Relaxed structures: amorphous Ge18Ga13Te55.2Se13.8

A learned potential made each cell by melting and quenching, and set its density. DFT then relaxed only the atoms.

A cell of the glass (Ga10Ge14Se11Te43), relaxed in r2SCAN-D3:
78
Lattice="13.7659 0 0 0 13.7659 0 0 0 13.7659" pbc="T T T"
Se 10.439 9.789 0.113
Te 4.783 6.234 0.377
Te 11.012 0.062 0.485
Ga 6.315 8.373 0.572
Se 9.691 5.964 0.764
Se 4.663 0.468 1.146
Te 12.996 3.939 1.192
Ga 13.368 6.544 1.29
Ge 11.39 11.467 1.559
Se 1.105 0.458 1.683
Ge 5.305 11.922 1.706
Te 7.859 12.633 1.691
Ge 9.851 8.113 1.775
Se 3.443 3.628 1.944
Te 0.039 10.282 1.88
Ge 6.841 1.357 1.995
Te 1.983 7.371 2.032
Ge 2.951 1.497 2.691
Te 7.555 8.684 2.826
Ga 1.436 12.265 2.958
Te 11.723 7.176 3.323
Se 3.663 11.199 3.428
Ga 2.46 5.257 3.463
Te 8.909 3.911 3.957
Te 10.431 11.173 3.975
Te 10.34 1.564 4.266
Te 6.476 2.747 4.345
Ge 12.945 10.568 4.435
Te 0.285 4.379 4.539
Se 0.47 12.426 5.13
Te 3.294 1.193 5.247
Te 3.988 6.547 5.173
Te 6.838 12.334 5.403
Ga 4.205 12.512 5.402
Te 13.62 8.63 6.116
Te 12.207 1.872 6.227
Te 9.201 9.285 6.296
Te 5 4.544 6.751
Te 10.948 5.544 7.024
Te 1.33 5.199 7.101
Te 7.535 5.527 7.376
Ga 11.201 8.068 7.483
Te 3.444 10.942 7.464
Se 11.224 12.334 7.688
Ge 7.044 13.502 7.682
Se 8.437 1.659 7.825
Ge 0.852 10.336 7.907
Ga 10.739 0.924 8.155
Te 0.837 0.755 8.437
Te 6.77 8.011 8.355
Ga 9.801 10.553 8.518
Te 4.958 0.923 8.74
Te 12.943 4.544 8.759
Ga 13.346 12.301 8.907
Ga 2.862 13.044 8.988
Te 7.452 11.529 9.4
Se 11.073 8.967 9.697
Te 2.508 6.643 10.088
Te 1.046 8.981 10.15
Te 9.762 4.952 10.597
Te 11.185 1.532 10.695
Ge 8.511 2.464 10.739
Te 5.498 4.048 10.683
Te 5.624 7.676 10.841
Ge 0.306 5.643 11.309
Ge 5.095 13.642 11.337
Te 13.281 11.928 11.508
Te 2.74 12.31 11.486
Ge 10.732 12.877 11.75
Te 3.913 2.198 11.896
Te 7.859 12.694 11.92
Se 7.803 8.405 12.252
Ge 8.509 6.082 12.497
Te 12.779 7.466 12.638
Te 0.765 3.508 12.745
Ge 6.539 4.762 12.972
Te 4.675 10.295 13.594
Te 7.99 2.675 13.726

A cell of the glass (Ga10Ge14Se11Te43), relaxed in r2SCAN-D3:
78
Lattice="13.7659 0 0 0 13.7659 0 0 0 13.7659" pbc="T T T"
Se 1.018 7.486 0.154
Te 10.374 12.194 0.425
Se 3.864 2.833 1.012
Te 0.746 10.819 1.072
Ge 4.257 12.926 1.071
Te 6.737 0.003 1.156
Te 8.955 10.041 1.286
Te 4.776 10.354 1.286
Te 10.87 6.58 1.379
Ge 13.732 3.544 1.517
Ge 11.291 4.055 1.748
Te 7.471 4.595 1.696
Ge 1.21 5.731 1.691
Ge 0.358 13.321 1.89
Ge 6.007 2.412 1.952
Te 3.818 5.692 2.06
Te 2.728 13.564 3.146
Te 3.403 8.217 3.312
Se 0.485 2.664 3.63
Te 12.134 13.038 3.612
Ge 3.263 2.629 3.656
Te 13.631 6.55 4.048
Te 10.501 3.308 4.311
Te 9.082 7.576 4.349
Te 5.942 1.976 4.493
Te 5.594 11.786 5.009
Ga 12.999 4.123 5.201
Te 9.506 11.352 5.245
Se 1.566 10.711 5.362
Te 2.345 6.725 5.513
Ga 9.622 5.477 5.722
Te 10.977 9.146 5.895
Te 13.036 0.357 5.985
Te 5.521 5.608 5.989
Te 6.182 9.248 5.973
Se 2.759 2.102 6.367
Ga 1.936 9.031 6.941
Ga 0.541 12.074 6.998
Ge 0.847 3.358 7.137
Ga 4.209 3.777 7.333
Te 6.341 13.086 7.304
Te 7.784 5.224 7.541
Te 11.641 5.555 7.559
Ga 8.702 11.748 7.693
Te 9.24 2.01 7.808
Te 4.386 9.233 8.167
Te 12.395 10.727 8.233
Te 2.252 5.163 8.743
Te 0.129 8.477 8.704
Ge 11.289 3.245 8.812
Te 2.365 13.051 8.843
Se 5.537 2.572 8.874
Se 8.358 9.687 8.907
Ga 4.671 11.769 8.9
Te 13.52 1.905 9.026
Te 10.015 13.477 9.175
Te 5.793 6.48 10.229
Ge 5.202 3.924 10.755
Te 8.943 5.536 10.998
Ge 11.07 4.076 11.181
Te 8.565 10.796 11.187
Ga 1.795 11.882 11.188
Te 2.627 3.981 11.255
Se 2.472 9.613 11.305
Te 5.796 12.094 11.413
Te 13.109 12.663 11.463
Se 13.1 5.165 11.62
Se 11.712 8.955 12.091
Se 6.52 2.517 12.17
Ga 4.513 9.921 12.442
Te 3.353 13.665 12.443
Te 5.899 7.706 12.702
Ge 8.926 8.553 12.747
Ge 8.153 4.02 13.002
Ga 12.576 6.938 13.199
Te 10.335 2.534 13.342
Ge 12.459 10.927 13.255
Te 0.176 1.465 13.68

A cell of the glass (Ga10Ge14Se11Te44), relaxed in r2SCAN-D3:
79
Lattice="13.8322 0 0 0 13.8322 0 0 0 13.8322" pbc="T T T"
Te 4.447 6.9 0.144
Te 8.434 10.381 0.121
Ge 6.646 2.686 0.375
Te 4.368 4.003 0.629
Te 11.389 3.599 0.954
Se 8.242 6.544 0.973
Ga 6.808 12.421 1.458
Ge 0.496 6.343 1.575
Ga 12.953 10.324 1.758
Se 1.505 11.006 1.881
Ge 9.357 4.784 2.063
Te 5.444 10.322 2.206
Te 12.335 7.829 2.291
Se 7.907 2.905 2.407
Te 2.85 7.115 2.431
Te 3.392 0.793 2.527
Te 0.092 4.021 2.803
Te 12.908 0.266 2.882
Ge 1.424 13.092 3.172
Te 11.508 11.77 3.357
Te 7.911 13.538 3.445
Te 9.013 9.476 3.763
Ge 2.696 9.914 3.915
Te 2.43 4.166 4.509
Te 10.169 5.619 4.479
Te 6.091 6.361 4.488
Ga 7.819 11.476 4.971
Te 4.264 0.411 5.242
Ga 8.257 7.553 5.326
Te 0.137 9.593 5.3
Se 9.94 1.631 5.488
Te 2.357 12.228 5.532
Te 1.302 7.097 5.736
Te 6.373 3.905 5.795
Te 1.24 2.076 5.89
Ge 9.041 3.772 5.952
Se 5.802 10.78 6.112
Te 12.479 3.167 6.686
Se 9.137 11.979 7.072
Te 12.778 12.785 7.273
Ga 9.01 0.62 7.565
Ga 0.214 10.59 7.81
Te 8.435 8.008 7.923
Ge 7.353 10.412 7.872
Te 6.621 1.431 8.168
Te 9.64 4.734 8.282
Ge 0.73 6.986 8.294
Ga 1.672 2.872 8.399
Te 3.79 4.297 8.514
Ge 6.812 4.126 8.581
Te 2.663 10.842 8.706
Te 13.475 4.602 8.863
Te 12.699 8.646 8.931
Te 10.588 1.384 9.587
Ga 11.802 12.905 9.639
Te 1.93 0.651 9.721
Te 2.764 6.951 9.966
Te 6.235 11.335 10.102
Se 10.1 11.277 10.242
Te 2.129 9.457 11.008
Ge 8.596 0.617 11.333
Te 6.657 7.152 11.339
Te 0.001 12.728 11.365
Te 4.022 3.796 11.529
Te 10.921 6.465 11.505
Se 13.4 2.778 11.793
Ga 2.015 2.206 11.864
Te 7.878 3.351 11.976
Ge 6.629 9.705 12.092
Ge 10.263 11.657 12.546
Ge 8.657 5.89 12.557
Ga 12.578 4.882 12.819
Te 12.573 10.486 12.939
Se 0.765 6.14 13.092
Se 10.139 0.072 13.24
Ge 13.323 0.741 13.447
Te 4.328 10.031 13.449
Te 5.904 0.25 13.473
Se 2.054 0.643 13.677

A cell of the glass (Ga10Ge14Se11Te43), relaxed in r2SCAN-D3:
78
Lattice="13.7659 0 0 0 13.7659 0 0 0 13.7659" pbc="T T T"
Te 7.192 2.059 0.097
Se 12.496 1.197 0.183
Ge 5.195 7.259 0.345
Se 9.575 12.63 0.273
Se 2.622 11.442 0.358
Ga 0.746 2.521 0.774
Te 10.076 4.556 0.761
Ge 8.385 8.675 0.983
Ge 4.92 11.322 1.168
Te 2.875 1.26 1.305
Te 4.318 4.891 1.31
Ga 11.06 11.015 1.436
Ga 8.064 0.237 1.725
Ge 12.351 5.944 1.678
Ga 11.364 2.483 1.886
Te 0.874 8.363 1.954
Ga 6.422 3.533 2.084
Te 5.466 8.993 2.281
Ge 1.418 10.862 2.329
Se 13.065 12.16 2.471
Te 8.329 5.227 2.806
Te 13.48 3.703 2.927
Te 5.878 13.067 2.918
Se 10.264 9.994 3.449
Te 10.004 0.99 3.502
Ga 2.35 0.56 3.769
Te 3.515 6.349 4.04
Te 11.257 6.844 4.048
Ga 13.723 7.72 4.3
Te 2.833 11.774 4.295
Te 6.209 2.306 4.417
Ga 12.126 11.02 4.515
Se 0.338 1.16 5.064
Te 3.601 2.28 5.249
Ge 9.149 3.109 5.211
Te 6.324 10.244 5.465
Te 1.317 5.862 5.555
Se 0.12 9.704 5.617
Te 7.063 7.564 5.778
Te 11.527 4.518 5.865
Te 8.488 12.02 5.886
Ga 4.626 6.75 6.5
Te 11.374 12.236 6.681
Te 0.387 13.393 7.214
Te 10.635 1.97 7.445
Se 3.614 8.748 7.403
Te 10.192 8.518 7.489
Se 7.884 4.929 7.563
Te 3.152 12.661 7.625
Ga 12.788 8.98 7.702
Ge 10.124 5.841 7.788
Te 4.553 4.566 8.053
Te 6.476 1.093 8.325
Te 1.97 3.469 8.258
Ge 7.855 12.614 8.434
Te 0.112 6.722 8.462
Ge 8.469 2.765 8.616
Ge 2.398 7.846 9.205
Te 6.721 10.44 9.285
Te 13.396 10.993 9.273
Te 11.048 5.057 10.14
Se 9.592 12.822 10.056
Te 3.075 12.949 10.382
Te 13.495 1.209 10.462
Te 3.85 6.225 10.669
Ge 1.787 2.748 10.75
Te 10.561 8.868 10.792
Te 1.642 9.786 10.816
Ge 8.741 10.738 10.925
Te 8.879 3.548 11.051
Te 4.045 1.599 11.301
Ge 12.266 2.987 12.088
Te 0.895 4.404 12.638
Te 7.331 7.291 12.66
Se 5.902 11.7 12.814
Te 2.993 7.799 12.867
Ge 8.038 10.769 13.311
Te 11.038 8.833 13.644

A cell of the glass (Ga10Ge15Se11Te44), relaxed in r2SCAN-D3:
80
Lattice="13.8785 0 0 0 13.8785 0 0 0 13.8785" pbc="T T T"
Te 10.061 2.723 0.111
Te 2.721 9.324 0.134
Ge 1.969 11.96 0.129
Te 9.207 13.036 0.175
Ga 10.92 5.159 0.481
Ge 0.785 5.834 0.584
Ge 5.271 2.351 1.033
Te 5.013 5.092 1.244
Te 5.765 12.746 1.172
Te 2.636 1.849 1.383
Te 8.875 6.481 1.484
Se 12.979 4.649 1.734
Ge 3.297 13.207 1.896
Te 9.272 10.971 2.028
Te 12.272 8.329 2.388
Te 2.613 5.736 2.514
Ga 3.365 8.347 2.507
Te 5.923 8.312 2.622
Te 13.569 12.616 2.556
Ga 13.713 10.191 3.452
Te 10.08 13.102 3.748
Ga 2.241 1.551 4.138
Te 8.006 4.727 4.194
Se 2.183 9.642 4.172
Se 6.355 1.356 4.338
Se 3.051 13.162 4.251
Te 6.053 10.415 4.374
Te 13.585 2.085 4.608
Te 10.23 8.56 4.56
Ga 8.153 0.121 5.32
Se 3.332 3.21 5.525
Te 13.821 6.339 5.623
Ga 8.91 6.573 5.804
Se 13.236 10.507 5.852
Ga 11.561 12.421 5.919
Ge 1.822 8.065 6.032
Te 4.064 6.773 6.091
Ge 12.205 8.34 6.25
Ge 5.293 2.153 6.296
Ge 8.9 3.462 6.289
Se 9.917 1.368 6.368
Te 13.629 0.099 6.497
Ge 5.486 8.922 6.474
Te 7.108 12.226 6.875
Te 10.472 5.153 7.413
Te 7.596 7.951 7.603
Te 6.86 3.475 7.892
Te 10.079 11.56 7.873
Te 4.216 0.344 8.077
Te 4.091 10.465 8.065
Ge 2.002 5.178 8.267
Ge 1.849 9.211 8.304
Te 11.961 7.941 8.798
Ge 6.794 13.791 9.031
Te 0.014 3.461 9.308
Ge 11.935 10.506 9.325
Se 4.054 4.265 9.426
Te 0.594 11.266 9.378
Ge 3.772 2.025 10.098
Te 1.872 7.287 10.113
Te 9.304 0.886 10.611
Te 1.304 1.324 10.648
Te 11.998 0.58 10.759
Te 6.633 11.574 10.818
Te 4.76 7.733 10.866
Te 7.797 7.751 11.204
Se 10.889 10.617 11.472
Ga 9.113 12.278 11.529
Te 7.567 5.066 11.627
Ga 13.363 4.327 11.771
Ge 4.814 5.228 11.871
Se 2.957 12.61 11.9
Te 5.633 1.813 11.992
Te 11.71 6.32 12.144
Ga 5.24 13.059 12.533
Se 1.708 4.656 12.664
Te 12.576 2.075 13.141
Te 0.025 8.264 13.647
Te 9.139 8.599 13.642
Te 13.226 12.037 13.788

A cell of the glass (Ga10Ge14Se11Te43), relaxed in r2SCAN-D3:
78
Lattice="13.7659 0 0 0 13.7659 0 0 0 13.7659" pbc="T T T"
Te 4.75 12.912 0.061
Te 10.71 7.917 0.246
Se 1.367 1.535 0.324
Ga 8.593 4.031 0.366
Te 1.032 8.613 0.74
Ge 6.417 0.688 1.331
Se 6.733 5.421 1.309
Ge 3.191 6.995 1.333
Te 13.427 12.1 1.269
Se 6.776 9.454 1.675
Te 11.403 0.292 1.758
Se 2.12 4.854 1.848
Ga 13.393 2.075 1.984
Ga 8.533 11.119 2.118
Te 4.903 2.605 2.241
Te 12.309 4.418 2.193
Ga 2.794 1.031 2.431
Te 9.883 3.172 2.444
Te 3.513 12.31 2.417
Te 7.741 13.331 3.247
Te 10.706 10.236 3.339
Ge 7.208 6.073 3.614
Te 0.009 7.661 3.6
Ge 6.326 8.377 3.776
Te 3.683 8.592 4.024
Te 0.9 1.379 4.166
Te 9.68 6.162 4.382
Te 5.725 4.29 4.88
Ge 10.869 12.534 4.903
Te 0.964 5.34 5.148
Ga 9.691 8.632 5.183
Te 11.495 2.136 5.613
Ga 13.505 9.191 5.734
Te 13.487 11.861 5.665
Te 7.341 9.554 5.793
Ge 3.135 6.712 6.095
Te 3.614 10.764 6.217
Te 5.497 13.124 6.168
Te 3.449 1.98 6.609
Te 9.036 2.005 6.807
Se 11.534 8.294 6.933
Se 9.827 11.599 7.008
Ge 1.438 3.636 7.221
Te 5.905 5.819 7.338
Te 1.758 8.679 7.388
Ge 12.888 2.669 7.746
Ge 9.588 13.627 8.116
Te 8.537 5.533 8.169
Ge 13.099 11.728 8.318
Te 5.202 2.914 8.535
Ge 5.894 12.607 8.659
Se 11.795 4.427 8.865
Ga 11.76 9.603 9.024
Te 5.55 10.038 9.032
Se 2.094 4.964 9.058
Te 1.834 11.663 9.235
Te 12.109 0.316 9.268
Se 7.94 13.373 9.816
Ga 13.696 5.493 9.885
Te 8.038 3.754 10.244
Te 2.003 0.456 10.325
Se 9.808 9.944 10.282
Te 4.784 0.62 10.41
Te 13.573 8.106 10.462
Te 6.38 10.126 11.637
Te 4.113 3.649 12.118
Te 9.183 5.607 12.094
Te 13.449 4.707 12.43
Te 12.821 11.595 12.417
Te 4.174 6.84 12.54
Ga 10.643 10.095 12.523
Te 3.886 9.708 12.783
Ge 10.365 13.717 12.94
Ga 13.046 7.329 12.977
Te 7.883 1.647 13.109
Ge 7.027 7.375 13.359
Ge 2.017 3.807 13.498
Se 8.991 11.677 13.515
